Relaxed surfaces of MgZn4Te5 (I-4)

Miller indices refer to the conventional cell with roughly a = 9.8 Å, c = 6.2 Å. A slab's termination, or an adsorbate's site, needn't be the most stable one. Unless it was free, the lattice is the bulk crystal's, which may come from another functional.

A (120) slab (5 Mg, 25 Te and 20 Zn atoms), relaxed in r2SCAN:
50
Lattice="6.213 0 0 0 21.9432 0 0 0 23.2331" pbc="T T F"
Te 4.553 0.041 6.994
Te 4.681 4.395 7.134
Te 4.651 8.75 7.126
Te 4.747 13.036 7.074
Te 4.773 17.674 7.097
Mg 3.468 15.359 7.75
Zn 3.449 2.227 7.81
Zn 3.447 6.567 7.821
Zn 3.451 10.929 7.818
Zn 3.461 19.785 7.798
Mg 6.065 0.005 9.328
Zn 6.087 8.807 9.333
Zn 6.082 4.395 9.367
Te 1.371 6.598 9.371
Te 1.435 10.969 9.448
Zn 6.056 13.127 9.357
Zn 6.064 17.561 9.388
Te 1.477 2.272 9.479
Te 1.344 15.346 9.482
Te 1.482 19.681 9.47
Te 4.504 13.178 11.549
Zn 3.011 2.201 11.649
Te 4.645 4.313 11.634
Mg 3.007 6.583 11.617
Te 4.645 8.853 11.599
Zn 3.011 10.965 11.585
Zn 2.98 15.378 11.58
Te 4.552 17.555 11.617
Zn 2.98 19.731 11.653
Te 4.504 21.931 11.684
Te 1.435 2.197 13.785
Te 1.477 10.894 13.754
Te 1.482 15.428 13.763
Zn 6.064 17.548 13.845
Te 1.344 19.763 13.751
Zn 6.056 0.039 13.877
Zn 6.087 4.359 13.9
Te 1.371 6.568 13.863
Zn 6.082 8.771 13.866
Mg 6.065 13.161 13.905
Zn 3.451 2.236 15.415
Zn 3.447 6.599 15.412
Zn 3.449 10.939 15.423
Zn 3.461 15.324 15.435
Mg 3.468 19.75 15.483
Te 4.651 4.416 16.108
Te 4.681 8.771 16.099
Te 4.773 17.435 16.136
Te 4.747 0.129 16.159
Te 4.553 13.125 16.24

A (312) slab (5 Mg, 25 Te and 20 Zn atoms), relaxed in r2SCAN with the first 10 atoms held:
50
Lattice="7.6027 0 0 2.5253 17.9228 0 0 0 23.2619" pbc="T T F"
Zn 1.276 3.608 11.629
Te 6.37 4.5 11.551
Zn 6.351 7.164 11.65
Te 3.811 7.974 11.628
Mg 3.795 10.756 11.636
Zn 8.843 14.345 11.618
Te 6.327 15.236 11.636
Zn 6.311 17.906 11.646
Te 1.3 0.943 11.711
Te 8.775 11.682 11.652
Te 1.286 0.871 6.993
Te 6.269 4.263 7.089
Te 3.566 8.047 7.117
Te 8.747 11.592 7.138
Te 6.261 15.197 7.168
Zn 0.958 3.298 7.813
Mg 5.963 6.895 7.766
Zn 3.4 10.529 7.815
Zn 8.487 14.062 7.848
Zn 5.983 17.688 7.828
Mg 0.059 0.034 9.345
Zn 5.087 3.614 9.35
Zn 2.547 7.189 9.391
Zn 7.635 10.785 9.389
Te 5.121 11.683 9.373
Zn 5.118 14.35 9.389
Te 5.025 0.946 9.511
Te 2.563 4.506 9.464
Te 7.653 8.122 9.537
Te 2.571 15.166 9.47
Te 2.582 15.274 13.727
Te 5.098 0.823 13.805
Te 2.476 4.538 13.797
Te 7.631 8.092 13.782
Zn 0.045 0.014 13.895
Mg 5.109 3.616 13.921
Zn 2.548 7.198 13.87
Zn 7.629 10.763 13.915
Te 5.131 11.711 13.894
Zn 5.098 14.398 13.888
Zn 6.014 6.921 15.434
Zn 5.913 17.686 15.439
Zn 0.876 3.358 15.454
Zn 3.475 10.461 15.451
Mg 8.488 14.077 15.515
Te 1.152 0.871 16.131
Te 3.741 7.972 16.092
Te 8.803 11.439 16.173
Te 6.09 15.224 16.181
Te 6.312 4.495 16.271

A (130) slab (8 Mg, 40 Te and 32 Zn atoms), relaxed in r2SCAN with the first 30 atoms held:
80
Lattice="12.4261 0 0 3.1065 15.5162 0 0 0 26.7329" pbc="T T F"
Te 4.595 12.742 11.128
Te 10.808 12.742 11.128
Zn 3.104 14.921 11.501
Zn 9.317 14.921 11.501
Te 1.553 1.552 11.815
Te 7.766 1.552 11.815
Zn 6.211 3.698 12.129
Zn 12.424 3.698 12.129
Te 1.488 5.877 12.501
Te 7.701 5.877 12.501
Zn 6.215 8.072 12.771
Zn 12.428 8.072 12.771
Te 7.831 10.175 13.037
Te 14.044 10.175 13.037
Mg 6.213 12.413 13.366
Mg 12.426 12.413 13.366
Te 7.831 14.651 13.696
Te 14.044 14.651 13.696
Zn 3.109 1.238 13.962
Zn 9.322 1.238 13.962
Te 4.595 3.432 14.232
Te 10.808 3.432 14.232
Zn 3.104 5.611 14.604
Zn 9.317 5.611 14.604
Te 4.66 7.758 14.918
Te 10.873 7.758 14.918
Zn 3.104 9.905 15.232
Zn 9.317 9.905 15.232
Te 4.595 12.084 15.605
Te 10.808 12.084 15.605
Te 8.334 2.238 7.282
Te 1.495 2.294 7.413
Te 7.832 6.606 7.848
Mg 11.191 2.049 7.905
Te 1.73 6.714 7.899
Zn 6.953 4.215 8.323
Zn 13.066 4.493 8.43
Te 14.156 10.846 8.576
Te 7.889 10.862 8.594
Zn 6.671 8.615 8.977
Zn 12.908 8.637 9.035
Te 14.006 15.088 9.328
Te 7.858 15.194 9.274
Zn 12.814 12.775 9.532
Zn 8.923 1.302 9.576
Zn 3.021 1.661 9.564
Zn 6.685 12.937 9.572
Te 4.813 3.831 9.848
Te 10.972 4.017 9.977
Mg 3.193 6.117 10.209
Mg 9.278 6.23 10.176
Te 4.701 8.433 10.643
Te 10.902 8.459 10.65
Zn 3.1 10.561 10.829
Zn 9.266 10.571 10.812
Zn 3.095 14.263 15.909
Zn 9.27 14.257 15.917
Te 1.595 0.86 16.099
Te 7.794 0.867 16.074
Mg 6.29 3.181 16.529
Mg 12.388 3.085 16.554
Te 1.663 5.286 16.762
Te 7.913 5.469 16.877
Zn 6.686 11.845 17.149
Zn 6.123 7.628 17.165
Zn 12.006 8.069 17.165
Zn 12.814 12.103 17.21
Te 14.002 9.775 17.408
Te 7.862 9.599 17.457
Zn 3.599 0.614 17.712
Zn 9.762 0.76 17.744
Te 7.906 13.897 18.132
Te 14.138 14.054 18.163
Zn 3.747 4.787 18.312
Zn 10.056 5.13 18.402
Te 4.838 2.562 18.834
Mg 1.873 7.271 18.804
Te 10.935 2.742 18.888
Te 4.597 6.999 19.314
Te 11.438 7.1 19.447

A (130) slab (8 Mg, 40 Te and 32 Zn atoms), relaxed in r2SCAN:
80
Lattice="6.213 0 0 0 31.0323 0 0 0 26.7329" pbc="T T F"
Te 4.668 17.684 7.298
Te 1.756 2.339 7.405
Te 1.528 6.747 7.834
Te 4.569 22.061 7.82
Zn 0.582 4.456 8.314
Zn 3.535 19.673 8.287
Te 1.576 10.963 8.549
Te 4.712 26.27 8.623
Zn 0.37 8.782 8.993
Zn 3.422 23.979 8.993
Te 1.598 15.275 9.098
Mg 6.202 1.528 9.24
Zn 6.097 17.331 9.36
Te 4.423 30.555 9.398
Zn 0.366 13.113 9.527
Zn 3.041 1.768 9.643
Zn 3.267 28.001 9.681
Te 4.727 3.966 9.984
Te 1.522 19.442 9.959
Mg 3.02 6.296 10.112
Mg 6.075 21.642 10.111
Te 4.608 8.49 10.651
Zn 3.033 10.722 10.703
Te 1.488 23.898 10.695
Zn 6.018 25.895 10.913
Te 4.473 12.862 11.049
Zn 2.933 15.18 11.311
Te 1.287 28.192 11.254
Zn 6.006 30.351 11.57
Te 4.622 17.136 11.707
Te 1.455 1.536 11.829
Zn 2.991 19.224 12.131
Zn 6.179 3.728 12.237
Te 1.448 5.91 12.449
Te 4.534 21.389 12.463
Zn 0.008 8.166 12.709
Zn 2.985 23.478 12.889
Te 1.535 10.259 12.954
Te 4.628 25.617 13.136
Mg 6.076 12.558 13.256
Mg 2.97 27.784 13.477
Te 1.522 14.725 13.597
Zn 6.092 16.864 13.843
Te 4.642 30.083 13.779
Zn 3.114 1.143 14.024
Te 4.555 3.4 14.284
Te 1.428 18.953 14.27
Zn 3.072 5.582 14.496
Zn 6.098 21.118 14.601
Te 4.561 7.773 14.904
Te 1.516 23.206 15.026
Zn 2.899 9.991 15.163
Zn 6.039 25.162 15.422
Te 4.393 12.15 15.479
Te 1.367 27.48 15.684
Zn 2.911 14.447 15.82
Te 4.594 16.444 16.038
Zn 6.14 29.62 16.03
Te 1.502 0.82 16.082
Mg 6.126 3.013 16.621
Mg 2.968 18.7 16.622
Te 1.621 5.344 16.748
Te 4.629 20.9 16.774
Zn 6.147 7.542 17.09
Zn 0.16 12.341 17.052
Zn 3.473 27.229 17.206
Te 1.317 9.787 17.335
Zn 2.99 23.011 17.373
Mg 3.095 7.782 17.493
Te 4.704 25.067 17.635
Zn 3.476 0.528 17.74
Zn 0.316 16.363 17.74
Te 1.605 14.073 18.11
Te 4.682 29.379 18.183
Zn 3.689 4.853 18.419
Zn 0.429 20.669 18.446
Te 4.634 2.563 18.899
Te 1.462 18.281 18.913
Te 4.862 6.97 19.328
Te 1.562 22.658 19.435

A (110) slab (4 Mg, 20 Te and 16 Zn atoms), relaxed in r2SCAN with the first 14 atoms held:
40
Lattice="7.6027 0 0 2.5253 11.3414 0 0 0 28.1981" pbc="T T F"
Zn 1.278 3.973 12.039
Zn 6.342 9.644 12.039
Te 7.586 1.766 12.779
Te 5.048 7.436 12.779
Zn 5.046 2.262 13.42
Zn 2.508 7.933 13.42
Te 3.801 0 14.099
Te 1.263 5.671 14.099
Zn 1.285 0.578 14.778
Zn 6.349 6.249 14.778
Te 5.027 4.024 15.419
Te 2.489 9.694 15.419
Zn 2.518 4.528 16.16
Zn 7.582 10.199 16.16
Te 2.74 3.034 6.977
Zn 8.186 2.92 8.21
Te 6.4 1.083 8.284
Te 3.703 6.629 8.27
Zn 4.091 2.128 8.901
Zn 4.487 8.85 9.01
Zn 1.616 6.98 9.741
Te 7.623 4.98 9.913
Te 5.266 10.965 9.994
Mg 7.593 0.11 10.544
Mg 4.999 5.645 10.612
Te 3.755 3.281 11.344
Te 8.86 9.009 11.331
Te 6.384 7.925 16.841
Te 1.371 2.209 16.883
Mg 6.362 2.927 17.626
Mg 3.781 8.578 17.644
Te 4.872 0.569 18.177
Te 2.487 6.164 18.259
Zn 7.493 6.239 18.492
Zn 2.318 1.266 19.266
Zn 9.382 11.018 19.327
Zn 3.741 4.468 19.886
Te 6.337 4.5 19.912
Te 3.958 10.141 19.964
Te 2.527 2.774 21.255

A (312) slab (8 Mg, 40 Te and 32 Zn atoms), relaxed in r2SCAN with the first 22 atoms held:
80
Lattice="7.6027 0 0 2.5253 17.9228 0 0 0 29.8483" pbc="T T F"
Te 1.3 0.943 11.711
Te 2.562 15.256 13.746
Te 5.08 0.807 13.824
Mg 5.064 3.588 13.831
Te 2.441 4.514 13.848
Zn 2.51 7.177 13.813
Te 7.596 8.069 13.831
Zn 7.58 10.739 13.842
Zn 5.071 14.364 13.824
Zn 2.543 17.919 13.845
Te 5.095 11.699 13.906
Te 3.831 8.089 15.942
Zn 3.779 0.01 16.009
Te 1.263 0.902 16.027
Zn 1.247 3.571 16.037
Zn 6.34 7.196 16.02
Zn 3.812 10.752 16.041
Te 8.875 11.563 16.019
Mg 8.859 14.344 16.027
Te 6.236 15.27 16.043
Te 6.364 4.532 16.102
Te 5.101 0.922 18.137
Te 1.285 0.867 7.017
Te 6.269 4.262 7.093
Te 3.563 8.039 7.126
Te 8.735 11.59 7.148
Te 6.252 15.195 7.183
Zn 0.949 3.293 7.838
Mg 5.953 6.886 7.8
Zn 3.379 10.517 7.837
Zn 8.473 14.055 7.875
Zn 5.978 17.681 7.861
Zn 5.081 3.601 9.343
Mg 0.046 0.024 9.355
Zn 2.535 7.178 9.389
Zn 7.61 10.779 9.386
Te 5.094 11.668 9.403
Zn 5.095 14.335 9.387
Te 5.017 0.937 9.547
Te 2.559 4.498 9.487
Te 2.554 15.157 9.499
Te 7.645 8.117 9.568
Te 6.369 4.494 11.535
Te 3.802 7.951 11.624
Te 8.742 11.682 11.644
Te 6.307 15.226 11.625
Zn 1.275 3.609 11.656
Zn 6.348 7.152 11.682
Mg 3.768 10.742 11.675
Zn 8.823 14.345 11.657
Zn 6.3 17.891 11.693
Zn 7.601 0.02 18.172
Zn 5.071 3.579 18.193
Te 2.532 4.381 18.222
Mg 2.513 7.173 18.196
Zn 7.561 10.766 18.171
Te 5.041 11.651 18.231
Zn 5.024 14.323 18.199
Te 7.482 8.105 18.251
Te 2.544 15.282 18.304
Te 6.348 4.506 20.338
Te 8.904 11.694 20.286
Te 1.196 0.95 20.352
Te 6.346 15.166 20.356
Mg 3.829 0.035 20.498
Zn 1.262 3.608 20.457
Zn 6.339 7.174 20.506
Te 3.843 8.126 20.463
Zn 3.812 10.813 20.479
Zn 8.893 14.355 20.485
Zn 4.735 3.339 21.995
Zn 2.185 6.877 22.015
Zn 4.636 14.107 21.993
Zn 9.728 17.699 22.015
Mg 7.205 10.492 22.068
Te 2.465 4.391 22.666
Te 2.408 15.217 22.708
Te 5.04 0.915 22.838
Te 7.52 7.861 22.752
Te 4.82 11.651 22.757

A (120) slab (8 Mg, 40 Te and 32 Zn atoms), relaxed in r2SCAN with the first 22 atoms held:
80
Lattice="6.213 0 0 0 21.9432 0 0 0 29.8161" pbc="T T F"
Te 4.595 21.934 11.684
Te 1.488 19.758 13.743
Zn 6.211 0.025 13.804
Te 1.553 2.194 13.811
Zn 6.211 4.364 13.818
Zn 0.002 8.785 13.836
Te 1.618 10.904 13.801
Mg 0 13.166 13.811
Te 1.618 15.428 13.82
Zn 0.002 17.547 13.786
Te 1.488 6.574 13.879
Te 4.595 4.398 15.937
Te 4.725 0.068 16.015
Zn 3.109 2.187 15.98
Zn 3.104 6.608 15.998
Te 4.66 8.777 16.005
Zn 3.104 10.947 16.012
Zn 3.109 15.367 16.03
Te 4.725 17.487 15.996
Mg 3.107 19.749 16.005
Te 4.595 13.157 16.073
Te 1.488 10.981 18.132
Te 4.664 0.04 7.003
Te 4.782 4.395 7.132
Te 4.763 8.751 7.141
Te 4.859 13.035 7.073
Te 4.877 17.665 7.101
Zn 3.556 2.225 7.824
Zn 3.562 6.567 7.844
Zn 3.566 10.932 7.842
Mg 3.576 15.35 7.772
Zn 3.572 19.781 7.807
Mg 6.174 0.004 9.336
Zn 6.209 8.809 9.338
Zn 6.174 13.128 9.348
Zn 6.201 4.394 9.351
Te 1.491 6.598 9.405
Zn 6.182 17.557 9.382
Te 1.589 2.269 9.502
Te 1.553 10.97 9.481
Te 1.461 15.345 9.522
Te 1.595 19.68 9.483
Te 4.606 13.18 11.531
Te 4.745 4.314 11.607
Te 4.76 8.859 11.606
Zn 3.13 10.964 11.629
Zn 3.102 15.385 11.63
Te 4.669 17.552 11.611
Zn 3.123 2.205 11.681
Mg 3.136 6.592 11.656
Zn 3.112 19.721 11.661
Zn 0.017 8.767 18.135
Zn 0.024 0.008 18.187
Te 1.653 2.112 18.21
Mg 0.029 4.379 18.16
Te 1.639 6.657 18.209
Zn 0.006 13.193 18.155
Te 1.563 15.363 18.205
Zn 6.209 17.53 18.186
Te 1.499 19.735 18.285
Te 4.659 0.002 20.335
Te 4.696 8.702 20.314
Te 4.701 13.235 20.333
Te 4.568 17.569 20.294
Te 4.598 4.374 20.411
Zn 3.076 15.357 20.434
Zn 3.102 2.163 20.478
Zn 3.095 6.578 20.465
Mg 3.067 10.968 20.48
Zn 3.068 19.787 20.468
Zn 0.459 0.039 21.974
Zn 0.455 4.405 21.972
Zn 0.449 8.747 21.992
Zn 0.465 13.133 22.009
Mg 0.47 17.564 22.044
Te 1.657 2.221 22.675
Te 1.676 6.577 22.684
Te 1.77 15.25 22.715
Te 1.753 19.88 22.743
Te 1.557 10.932 22.813
